Relaxed structures from a DFT study of the aqueous equilibrium [Mn(HO2)(H2O)5]²⁺ + HO2⁻ ⇌ [Mn(HO2)2(H2O)4]⁺ + H2O; ligand, in any protonation state: peroxide

They can include metastable forms and fragments. Learned potentials proposed many of the starting structures.

A dissolved species (10 H, 1 Mn and 8 O atoms, charge +1, quintet), relaxed in B3LYP-D4 in a continuum of water:
19
pbc="F F F"
Mn 0.108 0.063 0.258
O 0.686 1.678 -1.938
O 1.148 1.363 -0.62
O -0.911 -1.166 1.252
O -0.633 -2.536 0.94
O -0.721 -0.619 -1.596
O -1.541 1.426 0.463
O 0.971 0.832 2.07
O 1.681 -1.384 0.145
H -2.388 1.118 0.099
H 0.5 0.595 2.886
H 2.147 -1.44 -0.706
H -0.463 -1.51 -1.886
H -1.28 -2.744 0.24
H 0.128 2.466 -1.8
H -1.391 2.305 0.076
H 1.234 -2.245 0.276
H -0.377 0.004 -2.268
H 1.103 1.794 2.107

A dissolved species (10 H, 1 Mn and 8 O atoms, charge +1, quintet), relaxed in B3LYP-D4 in a continuum of water:
19
pbc="F F F"
Mn -0.011 0.011 -0.025
O -1.987 1.957 -0.255
O -0.639 1.759 0.173
O 1.504 0.685 -1.659
O 2.211 -0.47 -2.154
O -1.37 -0.73 1.48
O -1.34 -0.289 -1.588
O 0.763 -1.655 -0.341
O 1.464 0.555 1.349
H -2.504 1.842 0.564
H 2.21 1.213 -1.239
H 1.845 -1.164 -1.526
H -1.131 -1.58 1.885
H -1.549 -0.124 2.219
H -2.06 0.366 -1.479
H -1.756 -1.166 -1.643
H 1.151 -2.092 0.434
H 2.034 -0.163 1.673
H 1.165 1.045 2.134

A dissolved species (8 H, 1 Mn and 7 O atoms, charge +1, quintet), relaxed in B3LYP-D4 in a continuum of water:
16
pbc="F F F"
Mn 0.306 0.337 0.348
O 2.623 -0.414 -0.943
O 1.909 0.75 -0.52
O -0.105 2.149 0.115
O -1.432 2.495 0.522
O -1.177 0.122 1.711
O 1.053 -1.442 0.98
O -0.851 -0.506 -1.297
H 2.327 -0.536 -1.865
H -1.931 2.484 -0.316
H -1.809 0.863 1.593
H -1.689 -0.705 1.733
H 0.463 -2.208 1.089
H 1.781 -1.708 0.381
H -0.577 -0.207 -2.181
H -0.889 -1.476 -1.35

A dissolved species (10 H, 1 Mn and 8 O atoms, charge +1, quintet), relaxed in B3LYP-D4 in a continuum of water:
19
pbc="F F F"
Mn -0.132 0.026 -0.315
O 0.411 2.739 -0.047
O 0.769 1.596 -0.831
O -1.075 -1.554 0.079
O -0.25 -2.588 0.627
O -0.815 -0.158 -2.36
O -1.832 1.176 0.189
O 0.576 0.25 1.742
O 1.604 -1.112 -0.736
H -2.35 0.888 0.959
H -0.123 0.215 2.416
H 1.497 -1.955 -0.251
H -0.858 -1.063 -2.711
H -0.291 -2.424 1.589
H 1.008 2.683 0.722
H -1.51 2.078 0.387
H 2.456 -0.736 -0.459
H -0.312 0.358 -3.012
H 1.227 -0.419 2.013

A dissolved species (10 H, 1 Mn and 8 O atoms, charge +1, quintet), relaxed in B3LYP-D4 in a continuum of water:
19
pbc="F F F"
Mn -0.196 -0.132 0.179
O 2.413 -1.127 0.151
O 1.305 -0.886 1.026
O -1.765 1.955 -0.805
O -1.779 0.541 -0.578
O 0.982 0.491 -1.5
O 0.118 1.759 1.138
O -1.308 -0.833 1.881
O -0.63 -1.971 -0.827
H -0.795 -1.008 2.688
H -0.834 -1.896 -1.774
H 1.034 2.08 1.166
H 1.086 1.45 -1.617
H 2.308 -2.066 -0.093
H -1.429 2.033 -1.717
H -2.047 -0.264 2.154
H -0.389 2.404 0.605
H 0.05 -2.661 -0.754
H 1.875 0.132 -1.323

A dissolved species (8 H, 1 Mn and 7 O atoms, charge +1, quintet), relaxed in B3LYP-D4 in a continuum of water:
16
pbc="F F F"
Mn -0.163 -0.085 0.449
O -0.618 2.626 0.572
O -1.32 1.386 0.438
O 0.908 -1.604 0.665
O 0.548 -2.648 -0.245
O 1.015 0.835 1.839
O -1.793 -1.268 0.13
O 0.668 0.406 -1.43
H -1.522 -2.113 -0.281
H 1.963 0.617 1.857
H 0.094 0.866 -2.066
H -0.457 2.897 -0.351
H 1.151 -2.509 -1
H -2.532 -0.913 -0.394
H 0.938 1.805 1.743
H 1.119 -0.298 -1.926

A dissolved species (10 H, 1 Mn and 8 O atoms, charge +1, quintet), relaxed in B3LYP-D4 in a continuum of water:
19
pbc="F F F"
Mn -0.112 0.133 -0.109
O -0.332 0.635 -1.912
O 0.109 -0.385 -2.816
O -1.445 1.871 1.593
O -1.454 1.414 0.235
O -1.554 -1.605 -0.313
O 1.559 1.615 0.288
O 0.115 -0.296 1.89
O 1.295 -1.296 -0.569
H -0.705 -0.892 -2.998
H -0.894 2.676 1.556
H -1.29 -2.44 0.107
H -2.446 -1.42 0.022
H 2.294 1.305 0.842
H 1.974 1.964 -0.517
H -0.433 0.366 2.364
H -0.189 -1.173 2.182
H 1.3 -1.366 -1.547
H 2.21 -1.107 -0.297

A dissolved species (8 H, 1 Mn and 7 O atoms, charge +1, quintet), relaxed in B3LYP-D4 in a continuum of water:
16
pbc="F F F"
Mn 0.321 -0.12 -0.216
O -0.477 2.016 -1.791
O 0.695 1.281 -1.409
O 2.397 -1.419 -1.058
O 2.143 -0.421 -0.057
O -1.598 -0.195 -0.868
O -0.067 -1.841 0.811
O 0.013 1.116 1.546
H -0.477 2.771 -1.172
H 2.405 -2.25 -0.546
H -2.315 -0.369 -0.234
H -1.786 0.662 -1.309
H -0.969 -2.002 1.137
H 0.54 -2.063 1.539
H -0.593 0.789 2.232
H -0.232 2.045 1.395

A dissolved species with 12 outer waters (34 H, 1 Mn and 20 O atoms, charge +1, quintet), relaxed in B3LYP-D4 in a continuum of water:
55
pbc="F F F"
Mn 0.484 0.74 -0.485
O 0.715 1.132 -2.327
O 0.943 -0.042 -3.118
O -1.185 2.635 0.784
O -0.657 2.255 -0.493
O -1.237 -0.721 -0.686
O 2.383 1.983 0.127
O 0.399 0.474 1.512
O 1.703 -0.871 -0.598
H 0.015 -0.299 -3.365
H -0.443 3.198 1.16
H -1.008 -1.646 -0.419
H -1.935 -0.401 -0.055
H 2.999 1.341 0.541
H 2.806 2.287 -0.712
H -0.274 1.062 1.899
H 0.215 -0.465 1.85
H 1.934 -1.03 -1.531
H 2.545 -0.776 -0.059
O -2.964 0.429 1.055
H -3.738 0.688 0.493
H -2.435 1.247 1.146
O 3.647 -0.348 1.087
H 4.565 -0.634 0.969
H 3.32 -0.788 1.917
O -1.717 -0.447 -3.316
H -1.685 -0.687 -2.354
H -2.175 -1.172 -3.766
O 2.963 2.694 -2.442
H 2.167 2.124 -2.573
H 3.685 2.232 -2.892
O 1.017 3.916 1.532
H 1.617 3.259 1.104
H 1.218 3.866 2.479
O -4.838 1.294 -0.727
H -4.129 1.558 -1.37
H -5.336 0.592 -1.172
O 1.613 -4.131 -1.407
H 1.615 -3.696 -2.275
H 2.44 -3.838 -0.991
O -0.051 -1.921 2.416
H -0.17 -2.482 1.612
H -0.965 -1.79 2.778
O -2.633 -1.378 3.1
H -2.832 -0.693 2.418
H -2.797 -0.946 3.952
O 2.598 -1.61 3.246
H 1.644 -1.751 3.051
H 2.613 -1.079 4.057
O -2.74 2.029 -2.319
H -2.482 1.227 -2.818
H -2.014 2.137 -1.66
O -0.508 -3.236 0.057
H -1.173 -3.94 0.059
H 0.256 -3.58 -0.473
